Relaxed structures from a DFT study of N in place of O at the 180° domain wall on (100) in polar orthorhombic (Pca21) ZrO2

They can include metastable forms and reference structures, such as a clean host or a free molecule. Learned potentials proposed many of the starting structures, and made any amorphous part.

The defect with the wall at one place (NO127Zr64, charge -1), relaxed in r2SCAN+rVV10:
192
Lattice="5.0826 5.0604 0 -5.0826 5.0604 0 -0.0706 -0.079 42.0612" pbc="T T T"
Zr 0.076 4.962 0.161
Zr 0.076 10.023 0.161
O -2.792 5.823 0.623
O 2.29 5.823 0.623
O -1.262 3.433 1.28
O -1.262 8.493 1.28
O 1.279 3.626 1.382
O 1.279 8.686 1.382
O -0.466 0.783 1.977
O -0.466 5.843 1.977
Zr -2.442 4.926 2.458
Zr 2.641 4.926 2.458
Zr 0.053 2.582 2.787
Zr 0.053 7.642 2.787
O -3.109 6.675 3.275
O 1.974 6.675 3.274
O -1.193 3.964 3.882
O 3.889 3.964 3.882
O -3.739 3.945 4.022
O 1.343 3.945 4.022
O -0.605 1.593 4.57
O -0.605 6.654 4.57
Zr -2.473 2.576 5.084
Zr -2.473 7.636 5.084
Zr 0.069 4.926 5.419
Zr 0.069 9.986 5.419
O -3.153 5.915 5.934
O 1.93 5.915 5.934
O -1.198 3.549 6.49
O -1.198 8.609 6.49
O 1.343 3.554 6.657
O 1.343 8.615 6.657
O -0.616 0.855 7.198
O -0.617 5.915 7.198
Zr -2.473 4.927 7.723
Zr 2.609 4.927 7.723
Zr 0.066 2.574 8.053
Zr 0.066 7.634 8.052
O -3.159 6.645 8.571
O 1.924 6.645 8.571
O -1.199 3.948 9.116
O 3.883 3.948 9.116
O -3.741 3.948 9.285
O 1.342 3.948 9.285
O -0.615 1.585 9.832
O -0.616 6.645 9.832
Zr -2.476 2.573 10.359
Zr -2.476 7.634 10.358
Zr 0.069 4.926 10.689
Zr 0.069 9.986 10.689
O -3.151 5.908 11.198
O 1.932 5.908 11.198
O -1.199 3.552 11.746
O -1.199 8.613 11.746
O 1.341 3.547 11.906
O 1.341 8.607 11.906
O -0.597 0.843 12.482
O -0.597 5.904 12.482
Zr -2.474 4.921 12.994
Zr 2.608 4.921 12.993
Zr 0.075 2.575 13.323
Zr 0.076 7.635 13.323
O -3.112 6.678 13.804
O 1.971 6.678 13.804
O -1.21 3.925 14.381
O 3.873 3.926 14.381
O -3.753 3.976 14.506
O 1.33 3.976 14.506
O -0.491 1.633 15.164
O -0.49 6.694 15.164
Zr -2.481 2.561 15.619
Zr -2.481 7.622 15.619
Zr 0.098 4.906 15.94
Zr 0.098 9.966 15.94
O -2.828 5.766 16.326
O 2.253 5.766 16.326
O 1.243 3.338 17.073
O -1.297 3.665 17.067
O 1.243 8.399 17.073
O -1.298 8.726 17.068
O 0.231 0.709 17.81
O 0.23 5.769 17.81
Zr -2.685 4.909 18.241
Zr 2.398 4.909 18.241
Zr -0.114 2.563 18.562
Zr -0.115 7.625 18.564
O -2.104 6.7 18.967
O 2.98 6.7 18.966
O -3.925 3.985 19.641
O 1.157 3.984 19.641
O -1.386 3.925 19.755
O 3.697 3.926 19.756
O 0.517 1.619 20.328
O 0.518 6.678 20.327
Zr 2.411 2.581 20.859
Zr 2.411 7.642 20.857
Zr -0.124 4.925 21.188
Zr -0.124 9.991 21.192
O -2.001 5.903 21.648
O 3.08 5.904 21.647
O 1.139 3.54 22.242
O 1.142 8.603 22.239
O -1.401 3.558 22.396
O -1.404 8.621 22.393
O 0.551 0.854 22.935
O 0.555 5.911 22.924
Zr -2.667 4.92 23.498
Zr 2.409 4.921 23.491
Zr -0.131 2.577 23.834
Zr -0.124 7.631 23.814
O -1.982 6.646 24.298
O 3.099 6.635 24.306
O -3.95 3.955 24.854
O 1.144 3.952 24.87
O -1.42 3.925 25.035
O 3.685 3.946 25.029
O 0.566 6.644 25.529
O 0.568 1.576 25.561
Zr 2.419 2.578 26.115
Zr 2.397 7.63 26.123
Zr 4.958 4.932 26.45
Zr -0.118 4.951 26.507
O -2.027 5.9 26.939
O 3.144 5.93 26.948
O 1.139 3.488 27.501
O 1.144 8.647 27.482
O -1.414 3.535 27.691
O -1.408 8.61 27.662
O 0.555 0.854 28.234
N 0.566 5.917 28.207
Zr -2.661 4.932 28.743
Zr 2.365 4.968 28.722
Zr -0.129 7.606 29.044
Zr -0.118 2.574 29.078
O 3.134 6.638 29.636
O -2.011 6.654 29.612
O -3.929 3.943 30.14
O 1.142 3.932 30.165
O -1.397 3.958 30.332
O 3.672 3.951 30.363
O 0.566 1.579 30.879
O 0.566 6.654 30.907
Zr -2.665 2.574 31.368
Zr 2.422 2.58 31.373
Zr -0.116 4.931 31.699
Zr -0.128 9.979 31.686
O -1.965 5.924 32.262
O 3.109 5.929 32.272
O 1.147 3.563 32.793
O 1.146 8.625 32.788
O -1.397 3.551 32.966
O -1.397 8.614 32.98
O 0.57 0.862 33.517
O 0.567 5.918 33.527
Zr -2.661 4.935 34.001
Zr 2.424 4.935 34.01
Zr -0.118 2.577 34.333
Zr -0.118 7.639 34.336
O -1.972 6.646 34.898
O 3.113 6.647 34.901
O -3.934 3.945 35.425
O 1.149 3.943 35.428
O -1.393 3.96 35.594
O 3.69 3.959 35.599
O 0.564 1.589 36.159
O 0.565 6.651 36.162
Zr -2.658 2.578 36.64
Zr 2.424 2.576 36.641
Zr -0.115 4.925 36.973
Zr -0.115 9.986 36.974
O -1.98 5.913 37.525
O 3.103 5.914 37.525
O 1.151 3.562 38.066
O 1.152 8.623 38.066
O -1.395 3.537 38.203
O -1.395 8.597 38.205
O 0.525 0.829 38.819
O 0.524 5.889 38.819
Zr -2.641 4.924 39.271
Zr 2.442 4.924 39.271
Zr -0.142 2.579 39.602
Zr -0.142 7.639 39.601
O -2.112 6.717 40.117
O 2.971 6.717 40.117
O -3.868 3.882 40.705
O 1.214 3.882 40.705
O -1.328 4.068 40.808
O 3.754 4.068 40.809
O 0.222 1.684 41.467
O 0.222 6.745 41.468
Zr -2.663 2.546 41.898
Zr 2.419 2.546 41.898

The defect with the wall at one place (NO127Zr64, charge -1), relaxed in r2SCAN+rVV10:
192
Lattice="5.0826 5.0604 0 -5.0826 5.0604 0 -0.0706 -0.079 42.0612" pbc="T T T"
Zr 0.089 4.949 0.172
Zr 0.089 10.009 0.172
O -2.8 5.811 0.599
O 2.283 5.811 0.599
O -1.245 3.428 1.258
O -1.245 8.489 1.258
O 1.296 3.612 1.361
O 1.296 8.672 1.361
O -0.463 0.779 1.949
O -0.462 5.84 1.949
Zr -2.432 4.916 2.469
Zr 2.651 4.916 2.469
Zr 0.069 2.571 2.798
Zr 0.069 7.632 2.8
O -3.097 6.666 3.247
O 1.986 6.666 3.248
O -1.176 3.959 3.863
O 3.907 3.96 3.863
O -3.723 3.933 4.001
O 1.36 3.932 3.999
O -0.591 1.583 4.54
O -0.592 6.641 4.539
Zr -2.455 2.569 5.097
Zr -2.455 7.63 5.095
Zr 0.089 4.917 5.428
Zr 0.088 9.984 5.433
O -3.134 5.907 5.906
O 1.947 5.905 5.907
O -1.174 3.533 6.474
O -1.177 8.597 6.47
O 1.365 3.549 6.639
O 1.368 8.613 6.636
O -0.596 0.852 7.17
O -0.601 5.908 7.159
Zr -2.447 4.913 7.734
Zr 2.629 4.912 7.74
Zr 0.095 2.568 8.074
Zr 0.088 7.621 8.054
O 1.94 6.634 8.546
O -3.141 6.623 8.554
O -1.178 3.941 9.108
O 3.916 3.945 9.091
O -3.72 3.936 9.272
O 1.385 3.916 9.278
O -0.607 1.564 9.8
O -0.606 6.632 9.767
Zr -2.455 2.568 10.357
Zr -2.432 7.62 10.365
Zr 0.082 4.943 10.749
Zr 0.09 9.984 10.691
O -3.182 5.923 11.191
O 1.989 5.892 11.183
O -1.173 3.48 11.742
O -1.178 8.639 11.722
O 1.38 3.526 11.935
O 1.374 8.602 11.904
N -0.603 5.91 12.446
O -0.592 0.846 12.474
Zr 2.627 4.923 12.985
Zr -2.399 4.959 12.964
Zr 0.084 2.564 13.32
Zr 0.094 7.597 13.286
O -3.17 6.628 13.879
O 1.975 6.644 13.855
O -1.176 3.923 14.405
O 3.895 3.933 14.38
O -3.707 3.941 14.606
O 1.363 3.948 14.575
O -0.603 1.568 15.119
O -0.602 6.644 15.146
Zr -2.456 2.571 15.616
Zr -2.452 7.626 15.611
Zr -4.989 4.91 15.928
Zr 0.081 4.923 15.941
O -3.147 5.922 16.516
O 1.928 5.917 16.505
O -1.181 3.555 17.033
O -1.18 8.617 17.028
O 1.362 3.544 17.212
O 1.362 8.607 17.225
O -0.609 0.855 17.755
O -0.606 5.91 17.765
Zr 2.626 4.927 18.245
Zr -2.459 4.927 18.253
Zr 0.082 2.568 18.575
Zr 0.081 7.63 18.578
O -3.154 6.634 19.146
O 1.93 6.633 19.143
O -1.184 3.934 19.667
O 3.899 3.936 19.665
O 1.359 3.946 19.845
O -3.724 3.945 19.85
O -0.609 1.575 20.391
O -0.61 6.637 20.393
Zr -2.461 2.564 20.887
Zr -2.462 7.627 20.887
Zr -5.003 4.92 21.215
Zr 0.08 4.92 21.213
O -3.151 5.914 21.774
O 1.932 5.913 21.773
O -1.185 3.553 22.301
O -1.185 8.614 22.301
O 1.355 3.542 22.474
O 1.356 8.602 22.476
O -0.605 0.85 23.029
O -0.604 5.91 23.03
Zr -2.463 4.923 23.523
Zr 2.619 4.923 23.523
Zr 0.081 2.57 23.853
Zr 0.082 7.63 23.852
O -3.141 6.644 24.398
O 1.942 6.643 24.397
O -1.187 3.936 24.936
O 3.896 3.936 24.935
O -3.729 3.95 25.094
O 1.354 3.95 25.094
O -0.585 1.59 25.68
O -0.585 6.651 25.681
Zr -2.463 2.569 26.157
Zr -2.463 7.629 26.157
Zr -4.996 4.915 26.488
Zr 0.086 4.915 26.487
O -3.103 5.876 27.001
O 1.98 5.876 27
O -1.199 3.569 27.574
O -1.199 8.629 27.574
O 1.341 3.513 27.693
O 1.341 8.573 27.693
O -0.48 0.797 28.361
O -0.48 5.856 28.361
Zr -2.469 4.931 28.783
Zr 2.613 4.931 28.783
Zr 0.105 2.586 29.105
Zr 0.104 7.646 29.105
O -2.814 6.787 29.519
O 2.266 6.786 29.52
O -1.285 3.827 30.261
O 3.798 3.829 30.261
O -3.826 4.155 30.26
O 1.257 4.155 30.26
O 0.246 1.726 31.003
O 0.244 6.787 31.004
Zr -2.677 2.587 31.405
Zr 2.406 2.587 31.405
Zr -0.101 4.931 31.727
Zr -0.1 9.992 31.726
O -2.092 5.856 32.162
O 2.991 5.857 32.162
O 1.172 3.515 32.827
O 1.172 8.575 32.828
O -1.37 3.566 32.945
O -1.37 8.627 32.945
O 0.528 0.814 33.527
O 0.528 5.875 33.527
Zr -2.655 4.915 34.02
Zr 2.428 4.915 34.02
Zr -0.108 2.571 34.352
Zr -0.109 7.631 34.352
O -1.991 6.654 34.84
O 3.092 6.654 34.841
O -3.922 3.947 35.427
O 1.161 3.947 35.427
O -1.381 3.944 35.575
O 3.701 3.944 35.575
O 0.559 1.589 36.14
O 0.559 6.649 36.14
Zr -2.651 2.57 36.651
Zr 2.431 2.571 36.651
Zr -0.105 4.918 36.988
Zr -0.105 9.978 36.988
O -1.982 5.897 37.487
O 3.1 5.897 37.487
O 1.163 3.546 38.051
O 1.163 8.607 38.05
O -1.384 3.531 38.184
O -1.384 8.591 38.184
O 0.525 0.817 38.794
O 0.525 5.877 38.794
Zr -2.631 4.912 39.282
Zr 2.452 4.912 39.282
Zr -0.135 2.569 39.612
Zr -0.135 7.629 39.612
O -2.114 6.713 40.086
O 2.968 6.713 40.086
O -3.854 3.869 40.686
O 1.229 3.868 40.686
O -1.313 4.062 40.785
O 3.77 4.062 40.785
O 0.212 1.671 41.444
O 0.212 6.732 41.444
Zr -2.649 2.532 41.909
Zr 2.433 2.532 41.909

The defect with the wall at one place (NO127Zr64, charge -1), relaxed in r2SCAN+rVV10:
192
Lattice="5.0826 5.0604 0 -5.0826 5.0604 0 -0.0706 -0.079 42.0612" pbc="T T T"
Zr 0.074 4.959 0.167
Zr 0.076 10.02 0.165
O -2.796 5.82 0.615
O 2.278 5.819 0.616
O -1.262 3.432 1.273
O -1.263 8.492 1.274
O 1.278 3.621 1.376
O 1.278 8.684 1.376
O -0.472 0.783 1.967
O -0.47 5.842 1.97
Zr -2.445 4.924 2.463
Zr 2.636 4.923 2.462
Zr 0.051 2.579 2.792
Zr 0.051 7.64 2.792
O -3.113 6.673 3.265
O 1.971 6.673 3.265
O -1.196 3.963 3.876
O 3.887 3.963 3.876
O -3.742 3.942 4.015
O 1.34 3.942 4.015
O -0.609 1.59 4.561
O -0.608 6.651 4.561
Zr -2.476 2.574 5.088
Zr -2.476 7.635 5.088
Zr 0.066 4.924 5.423
Zr 0.066 9.984 5.423
O -3.155 5.912 5.924
O 1.927 5.912 5.923
O -1.201 3.545 6.484
O -1.201 8.606 6.484
O 1.34 3.554 6.65
O 1.34 8.614 6.65
O -0.619 0.853 7.188
O -0.619 5.913 7.188
Zr -2.476 4.924 7.726
Zr 2.606 4.924 7.726
Zr 0.064 2.571 8.056
Zr 0.064 7.631 8.056
O -3.161 6.644 8.561
O 1.922 6.644 8.56
O -1.201 3.948 9.11
O 3.881 3.948 9.11
O -3.744 3.944 9.278
O 1.339 3.944 9.279
O -0.618 1.581 9.822
O -0.618 6.642 9.822
Zr -2.479 2.572 10.362
Zr -2.479 7.632 10.362
Zr 0.067 4.925 10.693
Zr 0.067 9.985 10.693
O -3.153 5.906 11.188
O 1.931 5.905 11.188
O -1.201 3.548 11.739
O -1.201 8.608 11.739
O 1.339 3.546 11.9
O 1.339 8.606 11.9
O -0.599 0.841 12.471
O -0.599 5.902 12.472
Zr -2.477 4.918 12.997
Zr 2.607 4.918 12.998
Zr 0.074 2.571 13.327
Zr 0.074 7.632 13.328
O -3.113 6.675 13.796
O 1.97 6.675 13.795
O -1.212 3.924 14.374
O 3.87 3.924 14.374
O -3.755 3.973 14.501
O 1.327 3.971 14.502
O -0.492 1.629 15.152
O -0.491 6.69 15.155
Zr -2.483 2.558 15.622
Zr -2.483 7.619 15.624
Zr -4.984 4.906 15.948
Zr 0.095 4.901 15.943
O -2.826 5.763 16.322
O 2.249 5.766 16.321
O 1.24 3.337 17.073
O -1.3 3.658 17.061
O 1.242 8.399 17.068
O -1.301 8.726 17.058
O 0.226 0.716 17.801
O 0.222 5.763 17.801
Zr -2.678 4.904 18.249
Zr 2.394 4.903 18.245
Zr -0.121 2.569 18.578
Zr -0.116 7.622 18.559
O -2.102 6.702 18.959
O 2.976 6.689 18.967
O -3.931 3.987 19.63
O 3.701 3.932 19.749
O 1.161 3.984 19.65
O -1.402 3.91 19.755
O 0.524 1.611 20.326
O 0.517 6.686 20.3
Zr 2.416 2.584 20.848
Zr 2.393 7.638 20.855
Zr -0.115 4.948 21.243
Zr -0.121 9.99 21.187
O -2.046 5.887 21.645
O 3.119 5.915 21.649
O 1.148 8.641 22.231
O 1.146 3.483 22.251
O -1.41 3.534 22.417
O -1.404 8.612 22.389
O 0.545 0.847 22.971
N 0.553 5.907 22.951
Zr -2.66 4.932 23.473
Zr 2.364 4.968 23.452
Zr -0.114 2.576 23.812
Zr -0.125 7.607 23.778
O -2.019 6.659 24.335
O 3.129 6.643 24.359
O -3.924 3.948 24.875
O 1.147 3.938 24.902
O -1.393 3.959 25.062
O 3.676 3.952 25.093
O 0.565 1.583 25.612
O 0.565 6.66 25.641
Zr -2.663 2.576 26.099
Zr 2.424 2.582 26.104
Zr -0.112 4.933 26.431
Zr -0.125 9.98 26.417
O -1.962 5.926 26.991
O 3.111 5.931 27.002
O 1.15 3.563 27.525
O 1.149 8.625 27.52
O -1.393 3.555 27.7
O -1.393 8.618 27.713
O 0.576 0.863 28.244
O 0.573 5.919 28.255
Zr -2.659 4.937 28.733
Zr 2.427 4.936 28.742
Zr -0.113 2.577 29.064
Zr -0.113 7.64 29.067
O -1.963 6.643 29.631
O 3.122 6.643 29.635
O -3.93 3.946 30.154
O 1.152 3.944 30.157
O -1.391 3.955 30.334
O 3.692 3.953 30.34
O 0.578 1.585 30.878
O 0.579 6.647 30.881
Zr -2.653 2.576 31.376
Zr 2.428 2.573 31.376
Zr -0.112 4.929 31.702
Zr -0.111 9.99 31.703
O -1.962 5.924 32.263
O 3.121 5.925 32.264
O 1.152 3.562 32.789
O 1.152 8.622 32.789
O -1.389 3.553 32.966
O -1.389 8.613 32.967
O 0.577 0.861 33.513
O 0.576 5.921 33.513
Zr -2.653 4.931 34.012
Zr 2.43 4.932 34.012
Zr -0.113 2.577 34.341
Zr -0.114 7.637 34.341
O -1.967 6.646 34.892
O 3.116 6.646 34.892
O -3.931 3.945 35.423
O 1.152 3.945 35.423
O -1.389 3.957 35.591
O 3.693 3.957 35.592
O 0.568 1.588 36.152
O 0.568 6.648 36.152
Zr -2.656 2.576 36.646
Zr 2.427 2.576 36.646
Zr -0.113 4.926 36.98
Zr -0.113 9.986 36.98
O -1.979 5.911 37.517
O 3.103 5.911 37.517
O 1.153 3.56 38.06
O 1.153 8.62 38.06
O -1.394 3.536 38.199
O -1.394 8.597 38.199
O 0.524 0.828 38.811
O 0.525 5.888 38.811
Zr -2.64 4.921 39.276
Zr 2.443 4.922 39.276
Zr -0.142 2.578 39.606
Zr -0.144 7.637 39.606
O -2.117 6.718 40.107
O 2.968 6.717 40.11
O -3.868 3.878 40.699
O 1.215 3.88 40.699
O -1.327 4.067 40.802
O 3.755 4.068 40.802
O 0.22 1.682 41.46
O 0.211 6.742 41.461
Zr -2.665 2.542 41.903
Zr 2.419 2.543 41.902

The defect with the wall at one place (NO127Zr64, charge -1), relaxed in r2SCAN+rVV10:
192
Lattice="5.0826 5.0604 0 -5.0826 5.0604 0 -0.0706 -0.079 42.0612" pbc="T T T"
Zr 0.075 4.961 0.166
Zr 0.075 10.022 0.166
O -2.801 5.822 0.615
O 2.282 5.822 0.615
O -1.263 3.435 1.274
O -1.263 8.495 1.274
O 1.278 3.625 1.376
O 1.278 8.686 1.376
O -0.472 0.785 1.968
O -0.472 5.846 1.968
Zr -2.446 4.927 2.463
Zr 2.637 4.927 2.462
Zr 0.05 2.582 2.792
Zr 0.05 7.643 2.792
O -3.113 6.676 3.266
O 1.97 6.676 3.265
O -1.196 3.966 3.876
O 3.886 3.967 3.876
O -3.743 3.945 4.015
O 1.34 3.945 4.015
O -0.611 1.594 4.56
O -0.611 6.654 4.56
Zr -2.477 2.578 5.088
Zr -2.477 7.639 5.089
Zr 0.065 4.928 5.423
Zr 0.065 9.989 5.423
O -3.159 5.917 5.925
O 1.924 5.917 5.924
O -1.202 3.55 6.483
O -1.202 8.61 6.483
O 1.339 3.559 6.652
O 1.339 8.619 6.651
O -0.624 0.858 7.186
O -0.624 5.919 7.186
Zr -2.478 4.929 7.727
Zr 2.604 4.929 7.727
Zr 0.061 2.575 8.056
Zr 0.061 7.635 8.056
O -3.167 6.646 8.563
O 1.915 6.646 8.562
O -1.204 3.953 9.109
O 3.879 3.953 9.109
O -3.746 3.947 9.283
O 1.337 3.947 9.283
O -0.629 1.584 9.815
O -0.628 6.645 9.815
Zr -2.482 2.576 10.364
Zr -2.482 7.637 10.364
Zr 0.061 4.932 10.693
Zr 0.061 9.991 10.692
O -3.168 5.918 11.194
O 1.916 5.918 11.194
O -1.204 3.554 11.739
O -1.205 8.614 11.739
O 1.336 3.557 11.913
O 1.335 8.617 11.911
O -0.624 0.86 12.451
O -0.624 5.921 12.452
Zr -2.483 4.927 13
Zr 2.601 4.928 13.001
Zr 0.064 2.573 13.329
Zr 0.063 7.637 13.331
O -3.156 6.653 13.821
O 1.924 6.654 13.819
O -1.204 3.95 14.369
O 3.879 3.952 14.372
O 1.337 3.949 14.534
O -3.749 3.955 14.533
O -0.601 1.596 15.1
O -0.605 6.656 15.103
Zr -2.482 2.581 15.634
Zr -2.48 7.639 15.635
Zr -5.012 4.933 15.972
Zr 0.072 4.926 15.961
O -3.118 5.883 16.433
O 1.971 5.881 16.422
O -1.215 3.57 17.004
O -1.218 8.639 17.006
O 1.324 3.526 17.139
O 1.323 8.584 17.132
O -0.505 0.826 17.791
O -0.48 5.851 17.78
Zr -2.472 4.923 18.261
Zr 2.585 4.943 18.264
Zr 0.107 2.603 18.593
Zr 0.069 7.655 18.573
O -2.769 6.797 18.945
O 2.195 6.779 18.967
O -1.316 3.785 19.694
O 3.787 3.878 19.693
O -3.844 4.158 19.693
O 1.245 4.155 19.722
O 0.292 1.714 20.434
O 0.151 6.813 20.424
Zr 2.428 2.59 20.866
Zr 2.363 7.647 20.877
Zr -0.103 10.004 21.2
Zr -0.119 4.951 21.257
O -2.146 5.833 21.61
O 3.032 5.878 21.59
O 1.171 3.453 22.284
O 1.159 8.612 22.269
O -1.397 3.538 22.405
O -1.386 8.629 22.387
O 0.51 0.816 23.005
N 0.525 5.874 22.978
Zr -2.66 4.923 23.48
Zr 2.365 4.957 23.453
Zr -0.108 2.576 23.814
Zr -0.123 7.603 23.783
O -2.037 6.668 24.32
O 3.11 6.652 24.34
O -3.921 3.948 24.89
O 1.153 3.94 24.917
O 3.68 3.949 25.09
O -1.388 3.956 25.059
O 0.556 1.588 25.62
O 0.556 6.664 25.649
Zr -2.661 2.573 26.099
Zr 2.425 2.581 26.106
Zr -0.108 4.928 26.434
Zr -0.121 9.976 26.42
O -1.967 5.919 26.986
O 3.107 5.924 26.996
O 1.155 3.558 27.532
O 1.154 8.62 27.526
O -1.389 3.551 27.698
O -1.389 8.614 27.713
O 0.574 0.858 28.247
O 0.571 5.913 28.258
Zr -2.656 4.934 28.733
Zr 2.43 4.933 28.743
Zr -0.11 2.575 29.065
Zr -0.109 7.637 29.068
O -1.963 6.642 29.63
O 3.122 6.642 29.633
O -3.927 3.945 30.157
O 1.155 3.943 30.16
O -1.387 3.953 30.334
O 3.695 3.952 30.339
O 0.579 1.585 30.88
O 0.58 6.646 30.882
Zr -2.651 2.575 31.376
Zr 2.431 2.572 31.376
Zr -0.109 4.928 31.703
Zr -0.109 9.989 31.704
O -1.96 5.922 32.263
O 3.123 5.923 32.264
O 1.155 3.56 32.791
O 1.155 8.621 32.791
O -1.387 3.552 32.966
O -1.387 8.612 32.967
O 0.579 0.86 33.514
O 0.578 5.92 33.514
Zr -2.651 4.931 34.013
Zr 2.432 4.931 34.012
Zr -0.111 2.577 34.341
Zr -0.111 7.637 34.341
O -1.965 6.646 34.892
O 3.118 6.646 34.892
O -3.929 3.945 35.423
O 1.154 3.945 35.423
O -1.387 3.957 35.592
O 3.695 3.957 35.592
O 0.57 1.588 36.153
O 0.57 6.648 36.153
Zr -2.654 2.577 36.646
Zr 2.429 2.577 36.646
Zr -0.112 4.926 36.98
Zr -0.112 9.987 36.98
O -1.978 5.912 37.518
O 3.105 5.912 37.518
O 1.154 3.561 38.06
O 1.154 8.622 38.06
O -1.393 3.538 38.199
O -1.393 8.598 38.199
O 0.525 0.829 38.811
O 0.525 5.889 38.811
Zr -2.639 4.923 39.277
Zr 2.443 4.923 39.277
Zr -0.142 2.578 39.606
Zr -0.142 7.639 39.606
O -2.115 6.719 40.109
O 2.968 6.719 40.109
O -3.867 3.881 40.699
O 1.215 3.881 40.699
O -1.327 4.07 40.802
O 3.756 4.07 40.802
O 0.216 1.684 41.461
O 0.216 6.744 41.461
Zr -2.664 2.545 41.903
Zr 2.418 2.545 41.903

The defect with the wall at one place (NO127Zr64, charge -1), relaxed in r2SCAN+rVV10:
192
Lattice="5.0826 5.0604 0 -5.0826 5.0604 0 -0.0706 -0.079 42.0612" pbc="T T T"
Zr 0.075 4.957 0.167
Zr 0.075 10.017 0.167
O -2.801 5.819 0.616
O 2.282 5.818 0.616
O -1.264 3.434 1.275
O -1.264 8.494 1.275
O 1.277 3.623 1.377
O 1.277 8.683 1.377
O -0.473 0.784 1.969
O -0.473 5.844 1.969
Zr -2.449 4.928 2.464
Zr 2.634 4.928 2.464
Zr 0.047 2.582 2.793
Zr 0.047 7.642 2.793
O -3.117 6.677 3.266
O 1.966 6.677 3.266
O -1.201 3.969 3.877
O 3.882 3.969 3.877
O -3.748 3.947 4.016
O 1.335 3.947 4.016
O -0.617 1.597 4.56
O -0.617 6.658 4.56
Zr -2.483 2.583 5.089
Zr -2.483 7.643 5.089
Zr 0.058 4.932 5.423
Zr 0.058 9.992 5.423
O -3.167 5.923 5.925
O 1.916 5.923 5.925
O -1.211 3.556 6.484
O -1.211 8.617 6.484
O 1.331 3.565 6.652
O 1.331 8.626 6.652
O -0.633 0.866 7.185
O -0.633 5.926 7.185
Zr -2.489 4.939 7.727
Zr 2.594 4.939 7.727
Zr 0.049 2.583 8.056
Zr 0.049 7.644 8.056
O -3.18 6.655 8.563
O 1.903 6.655 8.563
O -1.216 3.963 9.109
O 3.866 3.963 9.109
O -3.758 3.957 9.284
O 1.324 3.957 9.284
O -0.644 1.595 9.813
O -0.644 6.656 9.813
Zr -2.496 2.589 10.364
Zr 2.587 2.589 10.364
Zr 0.046 4.944 10.693
Zr 0.045 10.004 10.692
O -3.187 5.934 11.195
O 1.897 5.934 11.195
O -1.221 3.569 11.738
O -1.221 8.63 11.74
O 1.32 3.573 11.914
O 1.32 8.633 11.914
O -0.646 0.878 12.445
O -0.646 5.939 12.445
Zr -2.502 4.946 13
Zr 2.581 4.946 13.001
Zr 0.044 2.59 13.329
Zr 0.042 7.653 13.33
O -3.183 6.668 13.823
O 1.895 6.666 13.825
O -1.224 3.97 14.367
O 3.858 3.971 14.373
O -3.769 3.972 14.539
O 1.317 3.969 14.54
O -0.64 1.605 15.084
O -0.644 6.668 15.085
Zr -2.502 2.603 15.633
Zr 2.581 2.599 15.634
Zr 0.041 4.952 15.965
Zr 0.038 10.012 15.973
O -3.179 5.928 16.447
O 1.91 5.934 16.455
O -1.229 3.582 16.999
O -1.232 8.641 17.011
O 1.316 3.568 17.149
O 1.317 8.622 17.148
O -0.588 5.907 17.741
O -0.606 0.864 17.752
Zr -2.514 4.939 18.259
Zr 2.55 4.95 18.272
Zr 0.084 2.603 18.594
Zr 0.046 7.67 18.595
O -3.001 6.76 19.014
O 2.015 6.734 19.081
O -1.318 3.862 19.639
O 3.784 3.935 19.655
O -3.848 4.1 19.741
O 1.246 4.103 19.765
O -0.168 1.711 20.416
O -0.361 6.771 20.378
Zr -2.518 2.591 20.886
Zr 2.569 2.566 20.866
Zr -0.085 9.977 21.225
Zr -0.106 4.928 21.258
O -2.322 5.753 21.627
O 2.909 5.8 21.631
O 1.25 3.348 22.303
O 1.241 8.495 22.275
O -1.312 3.538 22.406
O -1.31 8.621 22.391
O 0.461 0.741 23.031
N 0.475 5.805 22.986
Zr -2.645 4.89 23.494
Zr 2.381 4.919 23.464
Zr -0.061 2.542 23.826
Zr -0.079 7.564 23.791
O -2.036 6.649 24.316
O 3.107 6.637 24.332
O -3.897 3.924 24.908
O 1.174 3.916 24.937
O -1.359 3.92 25.06
O 3.706 3.917 25.086
O 0.575 1.559 25.629
O 0.576 6.635 25.654
Zr -2.635 2.544 26.102
Zr 2.451 2.554 26.11
Zr -0.088 4.897 26.441
Zr -0.099 9.943 26.425
O -1.95 5.887 26.986
O 3.125 5.891 26.996
O 1.176 3.527 27.54
O 1.175 8.588 27.534
O -1.369 3.523 27.701
O -1.368 8.586 27.713
O 0.59 0.828 28.253
O 0.589 5.885 28.263
Zr -2.637 4.907 28.737
Zr 2.448 4.907 28.745
Zr -0.09 2.549 29.069
Zr -0.09 7.611 29.072
O -1.948 6.619 29.632
O 3.136 6.619 29.635
O -3.911 3.923 30.162
O 1.171 3.922 30.165
O -1.371 3.93 30.336
O 3.712 3.929 30.34
O 0.594 1.563 30.884
O 0.594 6.625 30.887
Zr -2.636 2.554 31.379
Zr 2.445 2.552 31.379
Zr -0.095 4.906 31.706
Zr -0.095 9.967 31.707
O -1.947 5.901 32.266
O 3.136 5.903 32.266
O 1.168 3.54 32.794
O 1.168 8.601 32.794
O -1.374 3.533 32.968
O -1.375 8.593 32.969
O 0.589 0.842 33.517
O 0.588 5.901 33.517
Zr -2.639 4.914 34.015
Zr 2.443 4.914 34.015
Zr -0.101 2.559 34.344
Zr -0.101 7.619 34.344
O -1.957 6.631 34.895
O 3.126 6.631 34.895
O -3.92 3.931 35.426
O 1.163 3.931 35.426
O -1.378 3.942 35.593
O 3.704 3.942 35.593
O 0.577 1.575 36.156
O 0.577 6.635 36.156
Zr -2.647 2.565 36.648
Zr 2.436 2.565 36.648
Zr -0.106 4.914 36.982
Zr -0.106 9.974 36.982
O -1.972 5.901 37.52
O 3.111 5.901 37.52
O 1.159 3.551 38.062
O 1.159 8.611 38.062
O -1.388 3.528 38.201
O -1.388 8.588 38.201
O 0.529 0.82 38.814
O 0.529 5.88 38.814
Zr -2.636 4.915 39.279
Zr 2.447 4.916 39.279
Zr -0.139 2.569 39.608
Zr -0.139 7.63 39.608
O -2.114 6.712 40.111
O 2.969 6.712 40.111
O -3.866 3.876 40.701
O 1.216 3.876 40.701
O -1.325 4.063 40.803
O 3.757 4.063 40.803
O 0.216 1.68 41.463
O 0.216 6.74 41.463
Zr -2.664 2.541 41.904
Zr 2.419 2.541 41.904
